Relaxed crystal structures

NaPbI3 (R3c), relaxed in r2SCAN+rVV10:
{"group": "R3c", "cell": {"a": 7.954, "c": 21.938}, "sites": [["Na", "6a", 0, 0, 0], ["Pb", "6a", 0, 0, 0.1858], ["I", "18b", 0.0096, 0.3203, 0.0918]]}
